Relaxed structures: P63/mcm Y5Ge3(0001) on Fddd TiGe2(001)

1 cell of Y5Ge3(0001) on 3 of TiGe2(001), with [2-1-10] along [010]; the film is strained by +2.5% and +1.4% in the plane and −1.2% along its normal. The learned potential PET-MAD placed the film on the substrate, for up to three pairs of terminations. DFT then relaxed up to 6 Å on each side of the interface, with the rest of the substrate held and the rest of the film rigid, and the same atoms of each slab alone.

The interface (48 Ge, 18 Ti and 20 Y atoms), relaxed in r2SCAN+rVV10:
86
Lattice="7.4165 4.3312 0 -7.5023 4.3312 0 0 0 38.4" pbc="T T F"
Ge -2.492 1.595 6.938
Ge 2.481 1.595 6.938
Ge -0.033 2.739 6.944
Ge -0.048 5.926 6.938
Ge -2.563 7.07 6.944
Ge 2.41 7.07 6.944
Ti -2.529 4.328 7.103
Ti 2.444 4.328 7.103
Ti -0.086 8.659 7.103
Ti -5.016 4.33 9.126
Ti -0.043 4.33 9.126
Ti 4.93 4.33 9.126
Ge -0.061 1.434 9.182
Ge -2.467 2.889 9.183
Ge 2.506 2.889 9.183
Ge -2.591 5.765 9.182
Ge 2.382 5.765 9.182
Ge -0.024 7.22 9.183
Ti -1.265 2.166 11.339
Ti 3.708 2.166 11.339
Ge -3.794 3.595 11.319
Ge 1.179 3.595 11.319
Ge 6.152 3.595 11.319
Ge -6.24 5.066 11.32
Ge -1.267 5.065 11.32
Ge 3.706 5.065 11.32
Ti 1.179 6.497 11.339
Ge -1.215 0.736 13.481
Ti 1.22 2.162 13.52
Ge -6.211 3.591 13.543
Ge -1.233 3.598 13.544
Ge 3.624 3.609 13.491
Ge 1.178 5.032 13.511
Ge -3.774 5.06 13.519
Ti -1.276 6.495 13.476
Ti 3.654 6.501 13.507
Ti -0.016 0.014 15.646
Ge 4.975 2.992 15.561
Ti -2.547 4.299 15.667
Ti 2.435 4.375 15.717
Ge -0.07 5.795 15.708
Ge 4.927 5.755 15.682
Ge -5.116 5.699 15.798
Ge 2.428 7.162 15.833
Ge -0.013 2.736 15.941
Ge -2.573 5.942 17.655
Ge -0.093 7.318 17.828
Ge -2.348 2.754 17.853
Ge 2.368 2.907 17.857
Ti 4.754 4.247 17.855
Ti 0.01 4.475 17.882
Ti -4.633 4.222 18.05
Ge 2.464 5.617 18.286
Y 0.073 1.324 18.902
Ge -2.007 4.66 19.61
Y 0.554 6.518 20.53
Y -3.192 2.18 20.628
Ge 5.47 3.839 20.565
Y 2.575 3.3 20.66
Ge -5.169 4.532 20.76
Ge -0.226 3.628 20.943
Y -0.061 1.03 22.235
Y -2.532 5.536 22.184
Y -5.014 3.306 23.746
Ge 2.479 2.107 23.803
Ge -2.083 2.856 23.803
Y 0.626 4.418 23.789
Y 4.267 4.444 23.837
Ge -0.513 7.146 23.865
Y -0.009 1.148 25.403
Y -2.543 5.489 25.403
Y -3.163 2.216 26.936
Y 2.446 3.357 26.935
Y 0.589 6.549 26.931
Ge -0.436 3.769 26.981
Ge 5.365 3.835 26.99
Ge -5.047 4.52 26.985
Y -2.542 5.486 28.453
Y -0.009 1.144 28.768
Y -5.078 3.322 29.934
Y 0.599 4.33 29.935
Y 4.35 4.451 29.941
Ge 2.602 2.094 30.088
Ge -2.157 2.963 30.088
Ge -0.562 7.045 30.093
Y -2.546 5.484 31.529

The strained slab of P63/mcm Y5Ge3(0001) alone (12 Ge and 20 Y atoms), relaxed in r2SCAN+rVV10:
32
Lattice="7.4165 4.3312 0 -7.5023 4.3312 0 0 0 25.6" pbc="T T F"
Y 0.002 1.157 6.618
Ge 5.418 3.924 8.044
Ge -5.134 4.503 8.022
Ge -0.357 3.69 8.05
Y -3.097 2.313 8.269
Y 2.528 3.263 8.282
Y 0.495 6.537 8.257
Y -2.524 5.488 9.488
Y 0.01 1.142 9.737
Ge 2.517 2.128 11.209
Ge -2.083 2.863 11.2
Ge -0.487 7.137 11.203
Y -4.986 3.303 11.254
Y 0.619 4.409 11.253
Y 4.32 4.423 11.258
Y 0.015 1.145 12.808
Y -2.519 5.486 12.808
Y -3.139 2.213 14.341
Y 2.471 3.354 14.34
Y 0.613 6.546 14.335
Ge -0.412 3.766 14.386
Ge 5.39 3.833 14.395
Ge -5.023 4.518 14.39
Y -2.518 5.483 15.857
Y 0.015 1.142 16.173
Y -5.053 3.32 17.338
Y 0.624 4.327 17.339
Y 4.375 4.448 17.346
Ge 2.627 2.092 17.493
Ge -2.133 2.96 17.493
Ge -0.537 7.042 17.498
Y -2.521 5.482 18.934

The interface (48 Ge, 18 Ti and 20 Y atoms), relaxed in r2SCAN+rVV10:
86
Lattice="7.4165 4.3312 0 -7.5023 4.3312 0 0 0 38.4" pbc="T T F"
Ge -2.492 1.595 7.458
Ge 2.481 1.595 7.458
Ge -0.033 2.739 7.464
Ge -0.048 5.926 7.458
Ge -2.563 7.07 7.464
Ge 2.41 7.07 7.464
Ti -2.529 4.328 7.623
Ti 2.444 4.328 7.623
Ti -0.086 8.659 7.623
Ti -5.016 4.33 9.646
Ti -0.043 4.33 9.646
Ti 4.93 4.33 9.646
Ge -0.061 1.434 9.702
Ge -2.467 2.889 9.703
Ge 2.506 2.889 9.703
Ge -2.591 5.765 9.702
Ge 2.382 5.765 9.702
Ge -0.024 7.22 9.703
Ge -3.794 3.595 11.839
Ge 1.179 3.595 11.839
Ge 6.152 3.595 11.839
Ge -6.24 5.066 11.84
Ge -1.267 5.065 11.84
Ge 3.706 5.065 11.84
Ti -1.265 2.166 11.859
Ti 3.708 2.166 11.859
Ti 1.179 6.497 11.859
Ti 1.199 2.185 13.994
Ge 3.661 3.604 14.004
Ti -1.312 6.498 13.998
Ti 3.683 6.484 14.011
Ge -1.243 0.743 14.067
Ge -1.289 3.584 14.053
Ge -3.749 5.095 14.063
Ge 1.184 5.077 14.059
Ge 1.099 7.911 14.053
Ge -4.846 3.046 16.091
Ge 5.087 3.167 16.099
Ge 2.238 1.402 16.16
Ti 2.465 4.291 16.185
Ge -0.33 5.607 16.205
Ge -0.058 2.826 16.275
Ti -2.559 4.322 16.29
Ti -0.01 0.025 16.361
Ge -2.515 1.547 16.395
Ge 1.37 6.2 17.792
Ge -3.639 6.354 17.829
Ti -5.163 4.319 18.404
Ti -0.092 4.07 18.477
Ti 4.973 4.447 18.507
Ge -2.68 3.003 18.667
Ge 2.41 3.749 18.745
Ge -0.246 7.68 18.928
Ge 0.172 1.503 19.185
Y -2.303 5.681 20.034
Y 2.496 6.08 20.22
Y -1.68 2.534 21.464
Y 1.93 2.609 21.479
Ge 4.565 4.129 21.597
Ge -4.411 4.205 21.72
Ge 0.058 4.952 21.677
Y 0.031 8.099 21.742
Y -2.48 5.911 23.222
Y 2.619 5.807 23.263
Ge -2.839 3.233 24.831
Y 0.077 3.654 24.784
Y -5.559 4.816 24.818
Y 5.721 4.815 24.849
Ge 0.056 6.806 24.8
Ge 3.014 3.234 24.859
Y -2.424 5.853 26.428
Y 2.545 5.863 26.429
Y -1.764 2.605 27.986
Y 1.947 2.608 27.988
Ge -4.483 4.182 28.011
Ge 4.641 4.175 28.002
Ge 0.075 4.893 28.015
Y 0.034 8.037 27.984
Y -2.429 5.85 29.724
Y 2.539 5.864 29.722
Ge -2.692 3.13 30.922
Ge 2.86 3.137 30.912
Ge 0.043 6.963 30.918
Y 0.076 3.884 31.009
Y -5.364 4.682 31.007
Y 5.502 4.678 30.991

The strained slab of P63/mcm Y5Ge3(0001) alone (12 Ge and 20 Y atoms), relaxed in r2SCAN+rVV10:
32
Lattice="7.4165 4.3312 0 -7.5023 4.3312 0 0 0 24" pbc="T T F"
Y -2.502 5.794 6.523
Y 2.532 5.811 6.523
Ge -4.499 4.109 7.922
Ge 4.544 4.103 7.903
Ge 0.019 4.894 7.9
Y -1.856 2.591 8.292
Y 1.927 2.587 8.297
Y -0.013 7.926 8.321
Y -2.496 5.821 9.656
Y 2.499 5.819 9.656
Ge -2.874 3.171 11.235
Ge 2.94 3.176 11.236
Ge -0.007 6.791 11.245
Y 0.03 3.63 11.313
Y -5.602 4.757 11.329
Y 5.639 4.756 11.326
Y -2.478 5.808 12.854
Y 2.491 5.818 12.855
Y -1.817 2.56 14.412
Y 1.893 2.563 14.414
Ge -4.537 4.137 14.437
Ge 4.587 4.13 14.428
Ge 0.021 4.848 14.441
Y -0.019 7.992 14.41
Y -2.483 5.805 16.15
Y 2.485 5.819 16.148
Ge -2.746 3.085 17.348
Ge 2.806 3.092 17.338
Ge -0.011 6.918 17.344
Y 0.023 3.84 17.435
Y -5.418 4.637 17.433
Y 5.448 4.634 17.417

The interface (48 Ge, 18 Ti and 20 Y atoms), relaxed in r2SCAN+rVV10:
86
Lattice="7.4165 4.3312 0 -7.5023 4.3312 0 0 0 38.4" pbc="T T F"
Ge -2.492 1.595 7.11
Ge 2.481 1.595 7.11
Ge -0.033 2.739 7.116
Ge -0.048 5.926 7.11
Ge -2.563 7.07 7.116
Ge 2.41 7.07 7.116
Ti -2.529 4.328 7.274
Ti 2.444 4.328 7.274
Ti -0.086 8.659 7.274
Ti -5.016 4.33 9.297
Ti -0.043 4.33 9.297
Ti 4.93 4.33 9.297
Ge -0.061 1.434 9.354
Ge -2.467 2.889 9.354
Ge 2.506 2.889 9.354
Ge -2.591 5.765 9.354
Ge 2.382 5.765 9.354
Ge -0.024 7.22 9.354
Ti -1.265 2.166 11.511
Ti 3.708 2.166 11.511
Ge -3.794 3.595 11.491
Ge 1.179 3.595 11.491
Ge 6.152 3.595 11.491
Ge -6.24 5.066 11.492
Ge -1.267 5.065 11.492
Ge 3.706 5.065 11.492
Ti 1.179 6.497 11.511
Ge 1.189 5.037 13.637
Ti 1.209 2.177 13.68
Ge -1.27 3.604 13.734
Ge 3.734 3.589 13.711
Ge -3.746 5.045 13.68
Ge 6.166 5.051 13.669
Ti -1.313 6.507 13.68
Ti 3.677 6.486 13.668
Ge 1.171 7.929 13.674
Ti 0.046 0.084 15.823
Ge 2.484 1.457 15.837
Ti 2.419 4.404 15.809
Ti -2.564 4.339 15.924
Ge -0.076 5.719 15.869
Ge 4.939 5.726 15.906
Ge 2.434 7.163 15.864
Ge -0.039 2.848 16.013
Ge -2.506 7.168 16.021
Ge 2.52 3.024 17.89
Ti -4.945 4.303 17.907
Ge -0.171 7.212 17.865
Ge -2.475 2.781 18.103
Ti -0.021 4.409 18.163
Ti 4.942 4.353 18.183
Ge 2.477 5.851 18.201
Ge 0.26 1.286 18.308
Ge -2.519 5.404 18.542
Y 2.542 2.166 20.483
Ge -3.973 3.806 20.545
Y 0.626 7.593 20.479
Y -1.21 2.245 20.625
Ge 5.286 3.842 20.736
Ge 0.67 4.423 20.714
Y -1.832 5.458 21.683
Y 3.153 5.47 21.689
Ge 3.635 2.855 23.51
Y 0.705 3.308 23.53
Y -4.907 4.399 23.471
Y 6.301 4.399 23.53
Ge 0.664 6.405 23.517
Ge -2.216 2.832 23.568
Y -1.816 5.471 25.082
Y 3.152 5.481 25.083
Y -1.121 2.203 26.597
Y 2.518 2.205 26.594
Y 0.642 7.696 26.595
Ge -3.869 3.793 26.692
Ge 5.237 3.786 26.683
Ge 0.681 4.521 26.694
Y -1.818 5.477 28.262
Y 3.158 5.474 28.261
Y 0.685 3.27 29.696
Y -4.951 4.412 29.696
Y 6.304 4.412 29.689
Ge -2.323 2.892 30.009
Ge 3.716 2.894 30.026
Ge 0.66 6.301 30.012
Y -1.822 5.473 31.366
Y 3.148 5.476 31.365

The strained slab of P63/mcm Y5Ge3(0001) alone (12 Ge and 20 Y atoms), relaxed in r2SCAN+rVV10:
32
Lattice="7.4165 4.3312 0 -7.5023 4.3312 0 0 0 24" pbc="T T F"
Y -1.283 2.266 6.57
Y 2.667 2.269 6.583
Ge -3.988 3.832 6.594
Ge 5.336 3.824 6.604
Ge 0.676 4.371 6.615
Y 0.637 7.485 6.563
Y -1.826 5.444 7.796
Y 3.15 5.463 7.796
Y -4.946 4.384 9.55
Y 6.287 4.38 9.549
Ge -2.234 2.813 9.584
Ge 3.604 2.818 9.59
Y 0.684 3.267 9.566
Ge 0.646 6.394 9.574
Y -1.824 5.445 11.154
Y 3.144 5.455 11.155
Y -1.13 2.176 12.669
Y 2.51 2.178 12.666
Y 0.633 7.67 12.667
Ge -3.877 3.767 12.764
Ge 5.229 3.76 12.755
Ge 0.672 4.495 12.766
Y 3.149 5.448 14.333
Y -1.826 5.45 14.334
Y 0.677 3.243 15.768
Y -4.96 4.386 15.768
Y 6.296 4.386 15.761
Ge -2.331 2.866 16.081
Ge 3.708 2.867 16.097
Ge 0.652 6.274 16.084
Y -1.83 5.447 17.438
Y 3.14 5.45 17.437
